Relaxed structures: amorphous Zr77Ta16Ba7 oxide

A learned potential made each cell by melting and quenching, and DFT then relaxed it at 0 K.

A cell of the glass, with its volume free (Ba2O69Ta6Zr26), relaxed in r2SCAN+rVV10:
103
Lattice="11.0237 0 0 0 11.0237 0 0 0 11.0237" pbc="T T T"
O 10.855 5.361 0.034
O 1.072 7.58 0.056
Ba 3.934 8.159 0.215
O 9.667 8.438 0.351
Zr 6.577 10.738 0.643
O 4.053 5.587 0.655
O 1.635 2.113 0.839
O 6.78 1.828 0.91
O 0.178 10.48 0.958
Zr 2.117 0.261 1.076
O 4.224 0.738 1.382
O 8.148 3.889 1.39
O 8.409 10.937 1.563
O 7.126 7.346 1.68
Zr 8.758 1.965 1.821
O 10.566 2.771 1.813
O 1.451 4.655 1.764
Zr 0.382 6.382 1.776
Ta 5.108 2.528 1.852
Ta 7.482 5.533 2.188
O 3.429 3.188 2.333
O 5.796 4.299 2.307
Zr 9.771 9.454 2.253
O 2.786 9.705 2.309
O 5.803 9.751 2.289
O 9.404 6.036 2.449
O 2.371 6.882 2.426
Zr 3.614 5.276 2.669
O 0.247 8.244 2.844
Zr 1.345 2.979 2.916
O 1.872 0.972 3.229
O 4.929 6.67 3.161
Zr 4.254 10.793 3.381
O 5.437 1.653 3.496
Zr 6.198 8.116 3.573
O 8.453 8.593 3.609
O 8.446 2.28 3.712
O 10.081 10.731 3.756
Zr 2.289 8.335 3.878
O 7.422 6.085 4.023
O 2.369 4.471 4.219
O 0.227 6.044 4.332
O 4.277 8.962 4.29
O 0.049 2.571 4.563
Zr 9.327 6.747 4.659
O 6.776 10.868 4.809
Zr 0.619 0.479 4.908
O 1.523 9.722 5.081
O 3.884 0.472 5.239
Zr 8.524 10.078 5.241
Ta 9.217 2.622 5.415
O 2.622 7.013 5.54
O 6.809 8.361 5.524
O 9.423 4.55 5.575
Zr 5.646 1.251 5.706
Ta 1.538 5.524 5.676
O 9.94 8.514 5.745
O 9.622 0.756 5.901
O 7.245 2.69 5.935
O 5.73 5.568 6.339
O 8.591 6.653 6.686
O 1.184 0.997 6.752
O 1.957 4.079 6.857
Zr 6.507 7.199 7.044
O 4.815 2.621 7.106
O 0.265 6.174 7.098
Zr 6.293 3.946 7.29
Ba 3.015 9.859 7.278
O 8.307 10.01 7.322
O 5.622 0.196 7.51
O 9.498 2.749 7.455
Zr 9.569 4.921 7.653
Zr 9.708 8.323 7.739
Zr 1.49 2.485 8.029
O 5.248 8.434 8.065
O 7.797 4.716 8.573
O 0.665 8.276 8.635
O 2.995 1.376 8.733
O 7.742 8.008 8.665
Zr 6.644 9.851 8.687
Zr 9.31 1.138 8.906
O 6.834 2.403 8.864
O 0.068 4.263 8.856
O 5.234 4.757 8.95
Zr 4.914 1.566 9.016
O 9.699 6.685 9.142
O 10.218 10.169 9.114
O 2.851 6.288 9.343
Zr 0.77 6.243 9.351
O 0.178 1.695 9.465
O 7.845 0.105 9.868
O 2.202 3.684 9.899
O 5.227 10.873 10.044
Ta 3.741 4.749 10.057
Zr 7.233 3.649 10.421
Ta 0.362 9.296 10.385
O 2.119 10.065 10.377
O 9.087 2.553 10.489
Zr 8.075 7.408 10.612
O 6.664 8.899 10.705
O 4.927 3.045 10.79
Zr 0.224 3.322 10.891
O 7.234 5.625 11.016

A cell of the glass, with its volume free (Ba3O65Ta4Zr26), relaxed in r2SCAN+rVV10:
98
Lattice="10.9697 0 0 0 10.9697 0 0 0 10.9697" pbc="T T T"
Zr 5.099 4.614 0.077
Zr 6.594 1.214 0.473
O 9.442 8.879 0.459
O 3.308 5.412 0.672
O 1.585 7.53 0.821
O 5.562 2.894 0.984
Zr 7.493 8.639 1.052
Zr 2.156 9.725 1.184
O 7.938 10.714 1.17
Zr 10.591 7.429 1.297
O 10.273 1.119 1.534
O 5.311 0.001 1.659
O 2.21 0.678 1.655
O 8.834 4.294 1.674
O 5.937 5.375 1.912
O 0.783 3.757 2.128
O 7.361 1.939 2.427
O 8.262 7.122 2.393
O 0.65 9.047 2.411
O 3.508 9.062 2.609
Zr 0.944 1.756 2.692
O 10.829 6.229 2.875
O 6.296 8.557 2.879
Ta 10.186 4.387 3.019
Zr 8.856 0.73 3.063
Zr 6.098 3.355 3.08
Ba 2.66 6.113 3.226
O 4.099 3.524 3.335
Ta 6.724 6.415 3.346
O 9.134 9.594 3.27
Ta 4.933 10.138 3.265
O 9.967 2.546 3.656
O 10.952 0.269 3.79
O 7.368 4.754 4.049
O 6.724 10.78 4.136
O 5.001 6.491 4.242
O 3.906 0.531 4.273
Zr 0.216 9.235 4.362
O 1.523 2.228 4.625
Zr 7.859 9.127 4.708
O 5.855 2.356 4.897
O 10.432 4.717 4.909
Zr 3.609 2.728 5.091
O 8.816 0.861 5.166
O 7.225 7.249 5.18
O 1.524 7.923 5.185
O 4.705 9.202 5.202
O 2.427 4.505 5.304
Zr 10.849 1.249 5.627
O 9.697 8.77 5.687
O 1.275 10.499 5.699
Zr 6.846 0.929 6.051
Zr 5.236 7.406 6.091
Zr 3.297 10.522 6.053
Ta 0.844 4.372 6.339
Ba 8.275 4.928 6.645
O 7.545 9.949 6.582
O 3.438 6.697 6.677
O 2.847 1.423 6.75
O 10.594 2.927 6.876
O 4.485 3.432 6.91
O 0.292 6.013 7.023
O 5.084 0.308 7.208
Zr 1.565 7.613 7.175
O 10.467 0.365 7.406
O 7.706 2.143 7.363
O 5.871 5.899 7.376
Zr 9.171 9.209 7.688
O 2.008 4.003 7.841
O 2.836 9.404 7.781
Zr 3.893 5.114 7.929
O 5.465 8.478 7.95
O 8.29 7.464 8.109
O 0.239 8.862 8.127
Zr 4.141 1.901 8.352
Zr 9.293 1.935 8.634
Zr 1.106 10.721 8.737
O 2.171 6.412 8.882
O 9.487 3.897 9.241
Zr 6.593 7.109 9.155
Zr 4.721 9.918 9.17
O 8.87 10.56 9.151
O 2.935 0.563 9.26
O 4.064 3.611 9.539
O 4.705 6.275 9.648
O 5.5 0.813 9.721
O 0.042 1.342 9.694
O 6.798 4.861 9.877
Ba 1.12 3.856 10.273
O 6.198 8.903 10.386
O 8.31 1.733 10.451
Zr 2.995 7.061 10.501
O 3.472 9.069 10.593
O 0.731 10.034 10.595
Zr 8.659 4.973 10.756
O 10.419 5.944 10.939
O 7.757 6.921 10.856
Zr 9.752 10.91 10.956

A cell of the glass, with its volume free (Ba2O67Ta6Zr25), relaxed in r2SCAN+rVV10:
100
Lattice="11.0281 0 0 0 11.0281 0 0 0 11.0281" pbc="T T T"
O 10.642 4.986 0.195
Zr 1.94 2.21 0.456
O 6.764 10.621 0.571
Zr 8.276 0.73 0.833
O 5.818 7.755 0.754
O 6.636 2.24 0.921
O 10.441 7.524 0.855
O 8.358 6.004 1.005
Ta 10.542 9.389 1.013
O 2.595 0.456 1.102
O 10.859 2.329 1.06
O 3.532 9.263 1.38
O 2.156 3.723 1.705
O 3.516 6.179 1.671
Ta 9.957 5.815 1.989
O 8.886 9.671 1.966
Zr 4.67 7.65 2.357
O 0.633 9.72 2.397
Ba 6.715 4.337 2.497
O 8.954 1.408 2.634
O 9.573 4.186 2.842
O 0.775 5.895 2.806
Zr 2.481 10.506 2.917
Zr 10.796 2.475 3.128
Zr 2.803 5.028 3.191
O 1.505 1.376 3.412
O 9.492 6.931 3.538
O 6.465 7.735 3.477
O 4.703 6.018 3.788
O 3.312 8.598 3.767
Zr 8.231 8.7 3.832
O 3.878 0.294 4.129
O 6.652 2.27 4.181
O 3.704 3.512 4.236
O 6.803 10.353 4.175
Zr 8.121 0.938 4.441
O 0.773 3.835 4.475
Zr 0.061 5.942 4.818
O 9.342 10.224 4.759
O 2.264 6.305 4.878
O 1.393 10.058 4.866
O 6.77 4.736 5.025
O 9.961 1.821 5.084
Zr 2.838 1.939 5.098
Zr 6.101 6.551 5.261
Ta 2.275 8.449 5.351
O 0.31 7.874 5.47
O 7.829 7.79 5.608
Zr 5.329 10.737 5.583
O 9.625 4.721 5.799
Zr 6.032 3.014 5.976
Zr 10.782 10.756 6.112
O 4.551 1.542 6.211
O 7.097 0.898 6.343
O 1.153 1.309 6.272
O 3.574 9.625 6.281
Zr 0.267 3.172 6.438
O 2.285 3.461 6.62
O 4.549 6.887 6.574
Zr 2.863 5.411 6.785
O 0.748 5.551 6.84
O 5.961 9.238 6.838
O 4.837 4.352 7.004
O 2.258 7.647 7.173
O 9.58 9.157 7.218
O 7.577 3.254 7.342
O 7.055 6.017 7.337
Ta 8.688 4.83 7.453
Zr 0.132 7.79 7.634
Zr 7.787 8.378 7.616
O 0.825 9.859 7.731
O 9.956 0.791 7.812
O 9.343 6.684 7.857
Zr 4.126 8.506 7.963
O 10.22 3.651 8.113
Zr 7.889 1.023 8.249
Zr 5.428 5.577 8.544
O 3.435 5.738 8.71
O 7.479 10.221 8.725
O 6.031 1.668 8.945
O 5.714 7.605 8.923
Zr 0.411 0.125 9.256
O 8.601 4.781 9.483
O 0.138 7.206 9.489
O 2.392 0.391 9.557
O 2.865 8.356 9.627
O 0.697 2.233 9.734
O 4.712 9.988 9.661
O 8.144 8.072 9.82
O 8.559 1.937 10.125
O 5.892 4.445 10.143
Zr 10.059 3.291 10.213
Zr 9.356 6.554 10.153
Ta 5.6 2.63 10.442
Zr 6.419 9.047 10.456
Ta 3.025 9.956 10.634
O 3.78 2.657 10.713
O 0.986 9.675 10.712
Ba 2.019 6.094 10.768
O 9.863 10.816 10.808

A cell of the glass, with its volume free (Ba2O69Ta6Zr26), relaxed in r2SCAN+rVV10:
103
Lattice="11.0572 0 0 0 11.0572 0 0 0 11.0572" pbc="T T T"
O 3.499 5.772 0.002
O 8.689 2.787 0.111
O 6.033 7.016 0.121
Ta 0.636 8.057 0.232
O 10.777 6.386 0.357
O 0.991 1.342 0.616
O 0.182 9.748 0.938
O 8.401 7.94 1.143
O 10.397 4.186 1.307
Zr 7.121 5.971 1.43
O 3.859 7.942 1.646
Zr 2.322 2.65 1.751
Ba 5.16 0.17 1.92
O 9.354 0.861 2.027
O 1.975 4.643 1.99
O 1.353 7.44 1.988
Zr 3.581 5.938 2.071
Zr 9.08 2.921 2.215
Zr 0.294 0.275 2.266
O 7.407 4.071 2.255
O 5.395 5.348 2.474
Zr 0.164 5.677 2.461
O 4.266 2.801 2.562
O 2.407 0.833 2.666
O 0.294 2.414 2.904
Ta 8.388 8.45 2.908
O 7.262 9.982 2.901
O 6.994 1.64 3.127
O 9.721 9.868 3.232
O 7.532 6.766 3.309
Zr 2.685 8.555 3.327
O 10.117 7.337 3.454
Zr 5.853 3.479 3.627
O 9.638 4.695 3.558
O 1.118 10.12 3.763
Ta 8.389 0.408 3.921
O 3.151 6.683 3.911
O 3.894 9.994 3.972
O 9.158 2.219 4.291
O 0.918 5.103 4.298
Zr 2.642 0.33 4.785
Zr 10.998 3.256 4.786
Zr 8.955 6.088 4.922
O 1.525 8.18 5.023
Zr 10.711 8.982 4.97
O 1.735 2.212 5.095
O 4.393 4.241 5.186
O 8.518 8.356 5.167
O 9.935 10.987 5.274
O 7.295 10.991 5.4
O 6.553 2.717 5.522
O 7.194 5.169 5.453
O 4.154 1.43 5.67
Zr 1.941 6.344 5.72
O 10.566 6.979 6.049
O 9.735 4.528 6.159
Zr 3.124 3.119 6.377
O 3.705 6.604 6.49
O 2.186 10.541 6.535
Zr 5.942 1.02 6.593
O 10.479 2.204 6.624
O 1.491 4.475 6.658
Zr 5.321 5.574 6.72
Zr 7.977 3.641 6.766
Zr 7.485 8.972 6.922
O 6.4 7.283 7.066
O 10.931 9.348 7.103
O 5.854 10.103 7.236
Zr 10.193 0.222 7.297
O 1.517 7.418 7.701
O 7.375 1.911 7.78
O 4.253 4.004 7.844
Zr 0.09 3.637 7.915
O 8.577 10.44 7.925
Ta 10.621 7.376 7.987
O 8.695 7.504 8.043
O 1.932 2.37 8.074
O 6.928 4.791 8.063
Zr 2.235 9.336 8.102
O 4.872 0.961 8.427
O 9.107 3.538 8.712
O 10.694 5.632 8.715
O 4.077 8.969 8.671
O 4.967 6.239 9.023
O 10.791 0.925 9.132
Zr 6.969 6.697 9.181
Ta 5.521 10.407 9.229
O 6.809 8.854 9.265
O 2.131 10.875 9.457
O 10.728 8.454 9.625
Zr 7.325 2.557 9.747
Ta 1.464 1.53 9.785
Zr 4.13 4.277 9.849
O 0.463 3.42 9.895
O 6.778 0.599 10.23
O 2.205 8.134 10.323
O 5.806 3.603 10.517
Zr 9.889 4.583 10.472
Zr 4.236 7.787 10.501
O 8.081 5.579 10.615
Ba 8.909 10.243 10.621
O 2.967 2.721 10.776
O 4.762 9.816 10.882

A cell of the glass, with its volume free (Ba3O65Ta4Zr26), relaxed in r2SCAN+rVV10:
98
Lattice="10.9042 0 0 0 10.9042 0 0 0 10.9042" pbc="T T T"
O 2.013 0.039 0.042
O 5.068 10.607 0.024
O 0.828 3.944 0.092
Ba 9.147 3.692 0.238
O 4.759 7.595 0.407
O 10.151 8.388 0.521
O 5.791 5.088 0.666
Ta 8.28 8.539 0.706
Ba 5.345 2.279 0.962
O 7.875 6.612 1.049
O 0.201 1.445 1.155
O 2.613 2.431 1.158
Zr 2.311 4.46 1.518
Zr 4.613 9.507 1.602
Zr 0.883 8.163 1.755
O 6.539 8.631 1.838
O 8.042 1.956 1.882
Ta 1.945 0.444 2.008
Zr 9.562 0.459 2.009
O 1.196 6.129 1.992
O 3.821 0.489 2.208
Zr 6.019 6.395 2.252
O 2.642 9.215 2.307
O 8.612 9.627 2.47
O 0.388 10.151 2.455
O 0.827 3.749 2.823
O 4.467 7.333 3.128
O 3.563 4.149 3.241
O 10.44 7.491 3.236
O 6.333 4.729 3.405
Zr 10.669 5.406 3.474
O 8.939 4.27 3.554
O 5.238 9.928 3.567
O 1.65 1.326 3.815
O 5.807 2.125 3.835
Zr 7.844 2.398 3.84
O 7.335 7.118 3.805
Zr 7.155 9.154 3.906
O 9.369 1.057 3.958
Zr 2.083 3.334 4.419
Zr 3.701 8.457 4.608
Zr 5.072 3.936 4.917
O 1.043 5.054 4.927
O 1.748 7.71 4.882
O 7.18 0.264 4.954
Zr 7.739 5.505 4.956
Zr 5.08 0.532 5.105
Zr 10.555 8.131 5.188
O 3.222 10.35 5.214
O 3.831 2.197 5.304
O 9.667 6.145 5.301
O 8.725 9.048 5.276
O 7.208 3.528 5.599
O 5.74 5.749 5.647
O 5.737 8.843 5.666
Zr 1.543 0.494 5.812
O 0.16 9.974 5.881
O 3.277 4.555 5.979
Zr 9.008 0.057 6.065
O 10.462 1.433 6.286
O 1.646 2.58 6.293
O 3.781 7.316 6.298
Zr 2.06 6.189 6.376
Zr 5.759 7.274 6.906
O 7.729 6.572 6.954
O 0.068 7.449 7.088
O 4.816 0.783 7.151
O 7.92 1.333 7.345
O 9.163 3.942 7.349
O 5.289 3.495 7.37
Zr 3.5 2.525 7.476
O 0.566 4.955 7.461
Zr 0.005 2.87 7.564
Zr 9.597 5.98 7.652
O 2.215 0.546 7.756
Zr 7.221 3.202 7.839
O 9.162 10.197 8.037
O 2.429 6.527 8.413
O 1.909 3.339 8.72
O 6.336 10.227 8.677
O 5.15 6.731 8.814
O 3.459 8.996 8.976
Ba 0.605 9.414 8.962
Zr 4.337 10.809 9.016
Ta 7.858 0.219 9.098
O 7.555 4.804 9.18
O 10.617 1.942 9.308
O 3.777 1.818 9.486
Zr 1.239 5.214 9.461
O 7.304 2.036 9.64
O 10.25 5.926 9.551
Ta 3.467 7.335 9.935
O 7.584 8.096 9.909
Zr 6.638 6.237 10.149
Zr 1.575 1.968 10.324
O 2.98 5.466 10.709
O 1.852 7.871 10.815
O 8.493 10.544 10.887

A cell of the glass, with its volume free (Ba2O67Ta6Zr25), relaxed in r2SCAN+rVV10:
100
Lattice="10.9517 0 0 0 10.9517 0 0 0 10.9517" pbc="T T T"
Zr 10.878 5.563 0.042
O 5.049 6.057 0.043
O 7.16 7.754 0.053
O 8.887 0.21 0.396
O 5.896 0.071 0.527
Zr 4.777 8.053 0.509
O 6.51 2.496 0.562
Zr 2.361 3.359 1.037
O 3.557 9.632 0.996
Zr 5.696 4.349 1.097
O 0.754 2.288 1.199
Zr 7.486 0.957 1.645
O 1.333 5.196 1.584
O 9.153 8.808 1.551
O 0.721 8.967 1.589
O 4.169 2.298 1.716
O 9.7 6.017 1.686
O 8.989 2.406 1.81
Zr 7.885 7.217 1.838
O 7.327 5.223 1.943
O 3.329 7.26 2.02
O 5.964 7.786 2.332
Ta 2.504 9.061 2.397
O 4.593 4.953 2.713
Zr 8.874 4.172 2.843
O 2.437 3.456 3.248
Zr 10.364 8.519 3.218
O 6.391 2.908 3.376
O 2.287 10.664 3.376
O 7.741 0.181 3.462
O 10.739 4.372 3.623
Zr 1.591 5.327 3.579
Zr 4.684 6.832 3.588
Zr 4.313 2.551 3.727
O 5.036 0.351 3.849
Ba 0.342 1.555 3.751
O 1.143 7.552 3.818
O 8.608 7.657 3.805
O 3.786 8.718 3.952
O 10.346 10.088 4.312
O 8.91 2.953 4.653
O 8.204 5.226 4.675
Ta 6.53 0.019 4.915
O 3.198 6.036 4.89
Zr 3.412 10.306 5.237
O 3.341 1.562 5.279
Zr 7.054 3.531 5.332
O 5.842 6.387 5.324
O 6.748 9.184 5.368
O 4.887 3.643 5.503
O 0.821 5.629 5.544
Zr 10.109 4.544 5.732
Zr 7.753 7.267 5.666
O 1.557 9.594 5.749
Zr 1.811 7.466 5.999
O 6.689 1.6 6.05
O 0.317 2.68 6.088
Zr 10.575 9.957 6.367
O 3.617 8.417 6.46
O 9.076 8.712 6.49
O 4.947 10.867 6.532
O 9.319 0.656 6.615
Zr 4.372 5.437 6.562
O 9.356 6.277 6.636
Zr 4.48 2.02 7.035
O 7.067 4.162 7.279
O 0.348 7.989 7.371
Ta 10.395 1.918 7.577
O 9.79 3.838 7.635
O 2.686 6.336 7.606
O 0.51 0.208 7.775
O 7.491 7.602 7.848
O 2.847 1.417 7.902
O 3.964 3.958 7.897
Ta 9.573 7.511 8.21
O 5.044 6.367 8.263
Ba 7.125 10.467 8.436
Zr 3.672 8.236 8.483
O 5.367 1.538 9.004
Zr 8.233 3.864 8.974
O 2.553 9.809 9.018
O 8.857 1.889 9.067
O 9.332 9.266 9.065
Ta 1.856 0.566 9.234
O 0.519 2.18 9.241
O 8.827 5.973 9.231
Zr 6.711 6.594 9.444
Zr 3.464 5.261 9.519
O 5.32 8.673 9.542
O 6.797 4.647 10.112
O 3.104 7.255 10.134
O 10.721 7.415 10.072
O 1.7 4.604 10.237
O 0.406 0.03 10.576
O 9.765 3.922 10.614
O 2.959 1.339 10.653
O 4.148 3.669 10.697
Ta 4.9 1.537 10.822
Zr 10.159 1.857 10.898
Zr 10.248 9.361 10.888
